Relaxed structures from a DFT study of Nb on W's site at the ⟨100⟩ edge dislocation in W (Im-3m)

They can include metastable forms and reference structures, such as a clean host or a free molecule. Learned potentials proposed many of the starting structures, and made any amorphous part.

The defect in the dipole's cell (NbW587), relaxed in PBEsol with the first 382 atoms held:
588
Lattice="33.445 0 0 0.0809 31.2054 2.2307 0 0 8.9226" pbc="T T T"
W 2.45 0.112 2.232
W 5.795 0.27 2.232
W 12.425 0.322 2.232
W 9.115 0.389 2.233
W 30.802 2.045 2.232
W 0.664 2.185 2.232
W 3.999 2.333 2.232
W 14.274 2.309 2.232
W 7.396 2.539 2.232
W 10.779 2.627 2.232
W 25.859 4.076 2.231
W 19.402 4.161 2.232
W 29.096 4.163 2.231
W 16.137 4.323 2.232
W 32.348 4.284 2.231
W 2.171 4.414 2.232
W 12.809 4.541 2.233
W 5.481 4.56 2.232
W 8.957 4.834 2.232
W 21.084 6.326 2.231
W 24.266 6.288 2.231
W 27.449 6.329 2.231
W 17.896 6.437 2.232
W 30.641 6.422 2.231
W 0.392 6.541 2.232
W 14.69 6.59 2.232
W 3.595 6.667 2.232
W 11.393 6.681 2.233
W 6.807 6.814 2.232
W 22.718 8.534 2.231
W 25.854 8.534 2.232
W 19.59 8.608 2.232
W 28.993 8.598 2.231
W 16.487 8.743 2.232
W 32.126 8.707 2.232
W 1.792 8.837 2.232
W 13.454 8.913 2.232
W 4.85 8.987 2.232
W 7.802 9.185 2.233
W 10.563 9.183 2.232
W 21.205 10.814 2.231
W 24.3 10.77 2.231
W 27.401 10.803 2.231
W 18.135 10.932 2.232
W 30.495 10.9 2.231
W 0.12 11.032 2.232
W 15.109 11.109 2.232
W 3.159 11.185 2.232
W 12.132 11.34 2.232
W 6.156 11.366 2.233
W 9.147 11.52 2.232
W 22.769 13.034 2.231
W 25.846 13.027 2.231
W 19.71 13.134 2.232
W 28.918 13.105 2.231
W 31.969 13.237 2.232
W 16.683 13.304 2.232
W 1.557 13.392 2.232
W 13.679 13.516 2.232
W 4.576 13.559 2.232
W 7.603 13.698 2.233
W 10.657 13.694 2.232
W 30.408 15.446 2.232
W 33.437 15.603 2.232
W 15.21 15.702 2.232
W 3.022 15.76 2.233
W 6.063 15.893 2.233
W 9.124 15.944 2.233
W 12.184 15.875 2.233
W 31.872 17.814 2.232
W 1.46 17.969 2.232
W 4.512 18.101 2.233
W 7.584 18.179 2.233
W 10.661 18.172 2.233
W 33.31 20.174 2.232
W 2.935 20.306 2.233
W 6.028 20.403 2.233
W 9.13 20.437 2.233
W 1.303 22.499 2.233
W 4.436 22.608 2.233
W 7.576 22.673 2.232
W 10.712 22.672 2.233
W 33.038 24.666 2.232
W 2.789 24.784 2.233
W 5.981 24.877 2.233
W 9.164 24.918 2.233
W 1.082 26.922 2.233
W 4.334 27.044 2.233
W 7.571 27.131 2.233
W 10.794 27.138 2.233
W 32.765 29.021 2.232
W 2.628 29.161 2.232
W 5.926 29.295 2.233
W 9.198 29.371 2.233
W 30.98 31.095 2.232
W 0.782 0.036 4.463
W 4.119 0.189 4.463
W 7.46 0.346 4.463
W 10.766 0.388 4.463
W 29.15 1.976 4.462
W 32.454 2.115 4.462
W 2.324 2.257 4.463
W 5.684 2.424 4.463
W 12.457 2.529 4.462
W 9.075 2.605 4.463
W 21.022 4.102 4.462
W 24.245 4.059 4.462
W 27.475 4.113 4.462
W 17.77 4.238 4.462
W 30.719 4.221 4.462
W 0.532 4.348 4.462
W 14.488 4.428 4.463
W 3.808 4.481 4.462
W 7.179 4.674 4.463
W 10.594 4.912 4.462
W 22.674 6.297 4.462
W 25.855 6.3 4.462
W 19.489 6.374 4.462
W 29.042 6.37 4.462
W 16.29 6.512 4.463
W 32.237 6.48 4.462
W 1.988 6.603 4.462
W 5.187 6.731 4.463
W 13.061 6.655 4.463
W 8.479 6.904 4.462
W 24.284 8.525 4.462
W 21.151 8.563 4.462
W 27.423 8.559 4.462
W 30.56 8.65 4.462
W 18.032 8.67 4.462
W 0.24 8.77 4.463
W 14.951 8.826 4.463
W 3.329 8.908 4.463
W 11.968 9.009 4.462
W 6.335 9.067 4.464
W 9.197 9.36 4.463
W 22.75 10.782 4.462
W 25.85 10.777 4.462
W 28.95 10.845 4.462
W 19.666 10.865 4.462
W 16.614 11.014 4.463
W 32.033 10.962 4.462
W 1.644 11.107 4.463
W 13.614 11.212 4.463
W 4.661 11.273 4.463
W 7.637 11.475 4.463
W 10.658 11.481 4.463
W 24.307 13.019 4.462
W 21.236 13.073 4.462
W 27.384 13.057 4.462
W 18.192 13.211 4.462
W 30.446 13.166 4.462
W 0.043 13.313 4.463
W 15.179 13.408 4.463
W 3.068 13.475 4.463
W 6.085 13.639 4.463
W 12.176 13.619 4.463
W 9.13 13.722 4.463
W 28.889 15.375 4.462
W 31.923 15.524 4.463
W 1.507 15.683 4.463
W 4.54 15.831 4.463
W 13.7 15.797 4.463
W 7.59 15.933 4.464
W 10.656 15.926 4.463
W 33.387 17.894 4.463
W 2.984 18.04 4.463
W 12.194 18.133 4.463
W 6.046 18.15 4.464
W 9.123 18.187 4.464
W 1.396 20.244 4.463
W 4.48 20.361 4.463
W 7.579 20.429 4.463
W 10.68 20.424 4.464
W 33.19 22.437 4.463
W 2.869 22.557 4.463
W 6.007 22.647 4.463
W 9.146 22.681 4.463
W 1.193 24.726 4.463
W 4.387 24.836 4.464
W 7.574 24.906 4.463
W 10.756 24.91 4.463
W 32.898 26.858 4.463
W 2.711 26.986 4.463
W 5.955 27.093 4.463
W 9.185 27.148 4.463
W 0.975 29.091 4.463
W 4.28 29.231 4.463
W 7.566 29.345 4.463
W 10.829 29.363 4.463
W 32.647 31.17 4.463
W 2.45 0.112 6.693
W 5.795 0.27 6.694
W 12.425 0.322 6.694
W 9.115 0.389 6.694
W 30.802 2.045 6.693
W 0.664 2.185 6.693
W 3.999 2.333 6.693
W 14.274 2.309 6.694
W 7.396 2.539 6.694
W 10.779 2.627 6.694
W 25.859 4.076 6.693
W 19.402 4.161 6.693
W 29.096 4.163 6.693
W 16.137 4.323 6.693
W 32.348 4.284 6.693
W 2.171 4.414 6.693
W 12.809 4.541 6.694
W 5.481 4.56 6.694
W 8.957 4.834 6.694
W 21.084 6.326 6.693
W 24.266 6.288 6.693
W 27.449 6.329 6.693
W 17.896 6.437 6.693
W 30.641 6.422 6.693
W 0.392 6.541 6.693
W 14.69 6.59 6.693
W 3.595 6.667 6.693
W 11.393 6.681 6.694
W 6.807 6.814 6.693
W 22.718 8.534 6.693
W 25.854 8.534 6.693
W 19.59 8.608 6.693
W 28.993 8.598 6.693
W 16.487 8.743 6.693
W 32.126 8.707 6.693
W 1.792 8.837 6.693
W 13.454 8.913 6.693
W 4.85 8.987 6.694
W 7.802 9.185 6.694
W 10.563 9.183 6.694
W 21.205 10.814 6.693
W 24.3 10.77 6.692
W 27.401 10.803 6.693
W 18.135 10.932 6.693
W 30.495 10.9 6.693
W 0.12 11.032 6.693
W 15.109 11.109 6.693
W 3.159 11.185 6.693
W 12.132 11.34 6.693
W 6.156 11.366 6.694
W 9.147 11.52 6.694
W 22.769 13.034 6.693
W 25.846 13.027 6.693
W 19.71 13.134 6.693
W 28.918 13.105 6.693
W 31.969 13.237 6.693
W 16.683 13.304 6.693
W 1.557 13.392 6.693
W 13.679 13.516 6.694
W 4.576 13.559 6.694
W 7.603 13.698 6.694
W 10.657 13.694 6.694
W 30.408 15.446 6.693
W 33.437 15.603 6.694
W 15.21 15.702 6.693
W 3.022 15.76 6.694
W 6.063 15.893 6.694
W 9.124 15.944 6.694
W 12.184 15.875 6.694
W 31.872 17.814 6.693
W 1.46 17.969 6.694
W 4.512 18.101 6.694
W 7.584 18.179 6.694
W 10.661 18.172 6.694
W 33.31 20.174 6.694
W 2.935 20.306 6.694
W 6.028 20.403 6.694
W 9.13 20.437 6.694
W 1.303 22.499 6.694
W 4.436 22.608 6.694
W 7.576 22.673 6.694
W 10.712 22.672 6.694
W 33.038 24.666 6.694
W 2.789 24.784 6.694
W 5.981 24.877 6.694
W 9.164 24.918 6.694
W 1.082 26.922 6.694
W 4.334 27.044 6.694
W 7.571 27.131 6.694
W 10.794 27.138 6.694
W 32.765 29.021 6.693
W 2.628 29.161 6.694
W 5.926 29.295 6.694
W 9.198 29.371 6.694
W 30.98 31.095 6.693
W 0.782 0.036 8.924
W 4.119 0.189 8.924
W 7.46 0.346 8.925
W 10.766 0.388 8.925
W 29.15 1.976 8.924
W 32.454 2.115 8.924
W 2.324 2.257 8.924
W 5.684 2.424 8.925
W 12.457 2.529 8.924
W 9.075 2.605 8.925
W 21.022 4.102 8.924
W 24.245 4.059 8.924
W 27.475 4.113 8.924
W 17.77 4.238 8.924
W 30.719 4.221 8.924
W 0.532 4.348 8.924
W 14.488 4.428 8.925
W 3.808 4.481 8.924
W 7.179 4.674 8.924
W 10.594 4.912 8.924
W 22.674 6.297 8.924
W 25.855 6.3 8.924
W 19.489 6.374 8.924
W 29.042 6.37 8.923
W 16.29 6.512 8.924
W 32.237 6.48 8.924
W 1.988 6.603 8.924
W 5.187 6.731 8.925
W 13.061 6.655 8.925
W 8.479 6.904 8.924
W 24.284 8.525 8.924
W 21.151 8.563 8.924
W 27.423 8.559 8.924
W 30.56 8.65 8.924
W 18.032 8.67 8.924
W 0.24 8.77 8.924
W 14.951 8.826 8.924
W 3.329 8.908 8.924
W 11.968 9.009 8.924
W 6.335 9.067 8.925
W 9.196 9.36 8.925
W 22.75 10.782 8.924
W 25.85 10.777 8.924
W 28.95 10.845 8.924
W 19.666 10.865 8.924
W 16.614 11.014 8.925
W 32.033 10.962 8.924
W 1.644 11.107 8.925
W 13.614 11.212 8.924
W 4.661 11.273 8.925
W 7.637 11.475 8.925
W 10.658 11.481 8.925
W 24.307 13.019 8.924
W 21.236 13.073 8.924
W 27.384 13.057 8.924
W 18.192 13.211 8.924
W 30.446 13.166 8.924
W 0.043 13.313 8.925
W 15.179 13.408 8.924
W 3.068 13.475 8.924
W 6.085 13.639 8.925
W 12.176 13.619 8.925
W 9.13 13.722 8.925
W 28.889 15.375 8.924
W 31.923 15.524 8.924
W 1.507 15.683 8.924
W 4.54 15.831 8.924
W 13.7 15.797 8.924
W 7.59 15.933 8.924
W 10.656 15.926 8.924
W 33.387 17.894 8.923
W 2.984 18.04 8.924
W 12.194 18.133 8.924
W 6.046 18.15 8.924
W 9.123 18.187 8.924
W 1.396 20.244 8.924
W 4.48 20.361 8.924
W 7.579 20.429 8.924
W 10.68 20.424 8.924
W 33.19 22.437 8.924
W 2.869 22.557 8.924
W 6.007 22.647 8.924
W 9.146 22.681 8.924
W 1.193 24.726 8.924
W 4.387 24.836 8.924
W 7.574 24.906 8.924
W 10.756 24.91 8.924
W 32.898 26.858 8.924
W 2.711 26.986 8.924
W 5.955 27.093 8.924
W 9.185 27.148 8.924
W 0.975 29.091 8.924
W 4.28 29.231 8.924
W 7.566 29.345 8.924
W 10.829 29.363 8.924
W 32.647 31.17 8.924
W 15.824 0.063 2.232
W 24.232 1.838 2.231
W 20.967 1.888 2.231
W 27.505 1.914 2.232
W 17.659 2.067 2.231
W 22.636 4.069 2.232
W 21.245 15.328 2.231
W 24.307 15.261 2.231
W 27.367 15.315 2.231
W 18.218 15.501 2.232
W 22.773 17.508 2.231
W 25.827 17.509 2.231
W 28.852 17.649 2.232
W 19.745 17.681 2.231
W 16.744 17.9 2.232
W 13.718 18.072 2.232
W 24.283 19.684 2.232
W 21.283 19.836 2.232
W 27.269 19.846 2.231
W 30.269 20.022 2.232
W 18.315 20.093 2.232
W 15.292 20.274 2.232
W 12.223 20.393 2.232
W 22.851 21.931 2.231
W 25.618 22.038 2.231
W 28.575 22.221 2.232
W 19.967 22.282 2.232
W 31.637 22.37 2.232
W 16.937 22.463 2.232
W 13.837 22.599 2.232
W 26.624 24.402 2.232
Nb 22.131 24.469 2.231
W 29.836 24.54 2.232
W 18.75 24.612 2.232
W 15.534 24.77 2.232
W 12.346 24.881 2.232
W 24.518 26.406 2.232
W 20.646 26.642 2.231
W 27.958 26.651 2.232
W 31.261 26.793 2.232
W 17.298 26.88 2.232
W 14.029 27.046 2.232
W 22.656 28.576 2.231
W 26.044 28.677 2.231
W 19.173 28.883 2.231
W 29.435 28.877 2.232
W 15.776 29.137 2.232
W 12.463 29.319 2.232
W 24.316 30.821 2.231
W 21.007 30.883 2.232
W 27.64 30.942 2.231
W 17.614 31.138 2.232
W 14.102 0.205 4.463
W 22.601 1.845 4.462
W 25.864 1.863 4.462
W 19.317 1.969 4.462
W 15.972 2.181 4.463
W 22.774 15.279 4.462
W 25.84 15.273 4.462
W 19.729 15.406 4.463
W 16.714 15.602 4.462
W 24.3 17.485 4.463
W 21.252 17.58 4.463
W 27.343 17.571 4.462
W 30.36 17.733 4.462
W 18.247 17.794 4.463
W 15.236 17.994 4.463
W 22.771 19.718 4.467
W 25.787 19.741 4.462
W 28.766 19.936 4.462
W 19.809 19.983 4.464
W 31.784 20.1 4.462
W 16.811 20.19 4.462
W 13.762 20.342 4.463
W 24.218 21.872 4.46
W 27.089 22.145 4.461
W 21.444 22.182 4.462
W 30.099 22.299 4.462
W 18.47 22.375 4.462
W 15.394 22.537 4.462
W 12.277 22.644 4.463
W 24.969 24.321 4.473
W 20.355 24.546 4.482
W 28.247 24.478 4.461
W 31.443 24.603 4.463
W 17.135 24.694 4.461
W 13.939 24.834 4.463
W 22.856 26.32 4.488
W 26.267 26.546 4.465
W 29.625 26.727 4.463
W 18.947 26.774 4.463
W 15.662 26.969 4.462
W 12.408 27.105 4.463
W 24.363 28.613 4.466
W 20.976 28.677 4.464
W 27.755 28.79 4.462
W 17.464 29.022 4.461
W 31.108 28.951 4.462
W 14.114 29.237 4.463
W 22.665 30.822 4.46
W 25.973 30.866 4.461
W 19.33 30.999 4.461
W 29.314 31.021 4.462
W 15.824 0.063 6.694
W 24.232 1.838 6.693
W 20.967 1.888 6.693
W 27.505 1.914 6.692
W 17.659 2.067 6.693
W 22.636 4.069 6.693
W 21.246 15.329 6.693
W 24.307 15.262 6.693
W 27.367 15.315 6.693
W 18.219 15.502 6.693
W 22.773 17.509 6.693
W 25.826 17.512 6.693
W 28.852 17.649 6.693
W 19.748 17.684 6.693
W 16.744 17.9 6.693
W 13.718 18.072 6.693
W 24.281 19.693 6.693
W 27.271 19.845 6.692
W 21.292 19.854 6.693
W 30.269 20.022 6.693
W 18.315 20.091 6.693
W 15.292 20.274 6.693
W 12.223 20.393 6.694
W 22.851 22.008 6.693
W 25.619 22.03 6.692
W 28.576 22.22 6.693
W 19.966 22.282 6.693
W 31.637 22.369 6.694
W 16.938 22.462 6.693
W 13.838 22.599 6.693
W 26.63 24.397 6.693
W 22.049 24.524 6.692
W 29.837 24.54 6.693
W 18.741 24.612 6.693
W 15.534 24.769 6.693
W 12.346 24.881 6.694
W 24.493 26.385 6.693
W 20.629 26.666 6.692
W 27.957 26.651 6.693
W 31.26 26.793 6.693
W 17.296 26.882 6.693
W 14.029 27.046 6.693
W 22.655 28.593 6.693
W 26.043 28.678 6.693
W 19.16 28.895 6.693
W 29.435 28.877 6.693
W 15.775 29.137 6.694
W 12.463 29.319 6.693
W 24.317 30.825 6.693
W 21.005 30.886 6.693
W 27.638 30.942 6.693
W 17.61 31.141 6.693
W 14.102 0.205 8.924
W 22.601 1.845 8.923
W 25.864 1.864 8.923
W 19.318 1.968 8.923
W 15.973 2.18 8.924
W 22.774 15.279 8.923
W 25.84 15.274 8.923
W 19.729 15.406 8.923
W 16.714 15.602 8.924
W 24.3 17.485 8.923
W 21.252 17.58 8.922
W 27.343 17.571 8.923
W 30.36 17.733 8.924
W 18.247 17.794 8.923
W 15.236 17.994 8.924
W 22.771 19.718 8.919
W 25.787 19.741 8.923
W 28.766 19.936 8.923
W 19.809 19.983 8.922
W 31.784 20.1 8.924
W 16.811 20.19 8.923
W 13.762 20.342 8.924
W 24.218 21.872 8.925
W 27.089 22.145 8.923
W 21.445 22.182 8.925
W 30.099 22.299 8.924
W 18.47 22.375 8.924
W 15.394 22.537 8.924
W 12.277 22.644 8.924
W 24.969 24.321 8.915
W 20.355 24.546 8.903
W 28.246 24.478 8.924
W 31.443 24.603 8.924
W 17.135 24.694 8.925
W 13.939 24.834 8.924
W 22.857 26.32 8.899
W 26.267 26.546 8.921
W 29.625 26.727 8.924
W 18.947 26.774 8.923
W 15.662 26.969 8.925
W 12.408 27.105 8.924
W 24.363 28.613 8.919
W 20.976 28.677 8.923
W 27.755 28.79 8.923
W 17.464 29.022 8.925
W 31.108 28.951 8.924
W 14.114 29.238 8.925
W 22.665 30.822 8.925
W 25.973 30.866 8.924
W 19.33 30.999 8.924
W 29.314 31.021 8.923
